Relaxed structures: P-6m2 TaN(10-10) on F-43m AlAs(110)

8 cells of TaN(10-10) on 3 of AlAs(110), with [0001] along [001]; the film is strained by +2.6% and −1.6% in the plane and −0.2% along its normal. The learned potential PET-MAD placed the film on the substrate, for up to three pairs of terminations. DFT then relaxed up to 6 Å on each side of the interface, with the rest of the substrate held and the rest of the film rigid, and the same atoms of each slab alone.

The interface (27 Al, 27 As, 40 N and 40 Ta atoms), relaxed in r2SCAN+rVV10:
134
Lattice="0 5.6672 0 -12.0219 0 0 0 0 43.2" pbc="T T F"
As -10.022 4.08 7.138
As -6.015 4.08 7.138
As -2.008 4.08 7.138
Al -8.018 5.238 7.817
Al -4.011 5.238 7.817
Al -0.003 5.238 7.817
Al -10.018 2.849 9.26
Al -6.01 2.849 9.26
Al -2.003 2.849 9.26
As -8.015 1.425 9.373
As -4.008 1.425 9.373
As -0.001 1.425 9.373
As -10.017 4.222 11.337
As -6.01 4.222 11.337
As -2.003 4.222 11.337
Al -12.02 5.653 11.376
Al -8.013 5.653 11.376
Al -4.006 5.653 11.376
As -8.015 1.417 13.359
As -4.007 1.417 13.359
As 0 1.417 13.359
Al -10.018 2.834 13.359
Al -6.011 2.834 13.359
Al -2.004 2.834 13.359
Al -8.015 0 15.363
Al -4.007 0 15.363
Al 0 0 15.363
As -10.018 4.25 15.363
As -6.011 4.25 15.363
As -2.004 4.25 15.363
As -8.015 1.417 17.367
As -4.007 1.417 17.367
As 0 1.417 17.367
Al -10.018 2.834 17.367
Al -6.011 2.834 17.367
Al -2.004 2.834 17.367
As -10.048 4.281 19.3
As -5.978 4.282 19.3
Al -8.013 5.642 19.348
Al -3.987 0.012 19.391
Al -0.016 0.012 19.391
As -2.002 4.235 19.432
As -8.011 1.498 21.235
Al -9.999 2.833 21.241
Al -6.024 2.833 21.241
As -12.016 1.418 21.436
As -4.007 1.418 21.436
Al -2.001 2.762 21.426
As -9.82 4.3 23.074
As -6.2 4.3 23.074
Al -8.009 0.133 23.223
Al -11.684 5.66 23.397
Al -4.335 5.66 23.397
As -1.999 4.211 23.471
N -8.009 0.443 25.127
N -11.133 0.431 25.201
N -4.885 0.431 25.201
N -1.998 3.318 25.254
N -1.998 0.492 25.407
N -11.081 3.202 25.428
N -8.009 3.164 25.409
N -4.936 3.202 25.428
Ta -9.527 4.602 25.87
Ta -6.491 4.602 25.87
Ta -9.523 1.841 25.967
Ta -6.494 1.841 25.967
Ta -3.493 1.843 26.037
Ta -0.502 1.843 26.037
Ta -3.489 4.673 26.046
Ta -0.506 4.672 26.046
N -9.509 0.4 27.628
N -6.508 0.399 27.628
N -3.51 0.417 27.724
N -0.485 0.418 27.724
N -9.509 3.239 27.689
N -6.508 3.239 27.689
N -3.491 3.254 27.729
N -0.504 3.254 27.729
Ta -11.005 1.827 28.539
Ta -8.008 1.821 28.517
Ta -5.012 1.827 28.539
Ta -11 4.661 28.53
Ta -8.008 4.658 28.501
Ta -5.017 4.661 28.53
Ta -1.997 1.831 28.559
Ta -1.997 4.667 28.557
N -11.013 0.411 30.231
N -8.008 0.411 30.231
N -5.002 0.411 30.231
N -1.996 0.411 30.231
N -11.013 3.244 30.231
N -8.008 3.244 30.231
N -5.002 3.244 30.231
N -1.996 3.244 30.231
Ta -9.513 1.828 31.07
Ta -6.508 1.828 31.07
Ta -3.502 1.828 31.07
Ta -0.497 1.828 31.07
Ta -9.513 4.661 31.07
Ta -6.508 4.661 31.07
Ta -3.502 4.661 31.07
Ta -0.497 4.661 31.07
N -9.514 0.41 32.751
N -6.509 0.41 32.751
N -3.503 0.41 32.751
N -0.498 0.41 32.751
N -9.514 3.243 32.751
N -6.509 3.243 32.751
N -3.503 3.243 32.751
N -0.498 3.243 32.751
Ta -11.016 1.827 33.596
Ta -8.01 1.827 33.596
Ta -5.005 1.827 33.596
Ta -1.999 1.827 33.596
Ta -11.016 4.66 33.596
Ta -8.01 4.66 33.596
Ta -5.005 4.66 33.596
Ta -1.999 4.66 33.596
N -11.015 0.409 35.285
N -8.01 0.409 35.285
N -5.004 0.409 35.285
N -1.999 0.409 35.285
N -11.015 3.243 35.285
N -8.01 3.243 35.285
N -5.004 3.243 35.285
N -1.999 3.243 35.285
Ta -9.512 1.828 36.1
Ta -6.507 1.828 36.1
Ta -3.502 1.828 36.1
Ta -0.496 1.828 36.1
Ta -9.512 4.661 36.1
Ta -6.507 4.661 36.1
Ta -3.502 4.661 36.1
Ta -0.496 4.661 36.1

The strained slab of P-6m2 TaN(10-10) alone (40 N and 40 Ta atoms), relaxed in r2SCAN+rVV10:
80
Lattice="0 5.6672 0 -12.0219 0 0 0 0 24" pbc="T T F"
N -11.012 0.397 6.643
N -8.006 0.397 6.644
N -5.001 0.397 6.643
N -1.995 0.397 6.644
N -11.012 3.231 6.644
N -8.006 3.231 6.644
N -5.001 3.231 6.643
N -1.995 3.231 6.644
Ta -9.508 1.815 7.232
Ta -6.503 1.814 7.232
Ta -3.497 1.814 7.232
Ta -0.492 1.814 7.232
Ta -9.509 4.648 7.232
Ta -6.503 4.647 7.232
Ta -3.498 4.648 7.232
Ta -0.492 4.647 7.232
N -9.508 0.397 8.984
N -6.502 0.398 8.984
N -3.497 0.397 8.984
N -0.491 0.398 8.984
N -9.508 3.231 8.984
N -6.502 3.231 8.984
N -3.497 3.231 8.984
N -0.491 3.231 8.984
Ta -11.011 1.814 9.816
Ta -8.005 1.814 9.816
Ta -5 1.814 9.816
Ta -1.994 1.814 9.816
Ta -11.011 4.648 9.816
Ta -8.005 4.648 9.816
Ta -5 4.648 9.816
Ta -1.994 4.648 9.816
N -11.01 0.397 11.513
N -8.004 0.397 11.513
N -4.999 0.397 11.513
N -1.993 0.397 11.513
N -11.01 3.231 11.513
N -8.004 3.231 11.513
N -4.999 3.231 11.513
N -1.993 3.231 11.513
Ta -9.51 1.814 12.352
Ta -6.505 1.814 12.352
Ta -3.499 1.814 12.352
Ta -0.494 1.814 12.352
Ta -9.51 4.648 12.352
Ta -6.505 4.648 12.352
Ta -3.499 4.648 12.352
Ta -0.494 4.648 12.352
N -9.511 0.396 14.033
N -6.505 0.396 14.033
N -3.5 0.396 14.033
N -0.494 0.396 14.033
N -9.511 3.23 14.033
N -6.505 3.23 14.033
N -3.5 3.23 14.033
N -0.494 3.23 14.033
Ta -11.012 1.814 14.878
Ta -8.007 1.814 14.878
Ta -5.001 1.814 14.878
Ta -1.996 1.814 14.878
Ta -11.012 4.647 14.878
Ta -8.007 4.647 14.878
Ta -5.001 4.647 14.878
Ta -1.996 4.647 14.878
N -11.012 0.396 16.567
N -8.007 0.396 16.567
N -5.001 0.396 16.567
N -1.996 0.396 16.567
N -11.012 3.229 16.567
N -8.007 3.229 16.567
N -5.001 3.229 16.567
N -1.996 3.229 16.567
Ta -9.509 1.815 17.382
Ta -6.504 1.815 17.382
Ta -3.498 1.815 17.382
Ta -0.493 1.815 17.382
Ta -9.509 4.648 17.382
Ta -6.504 4.648 17.382
Ta -3.498 4.648 17.382
Ta -0.493 4.648 17.382
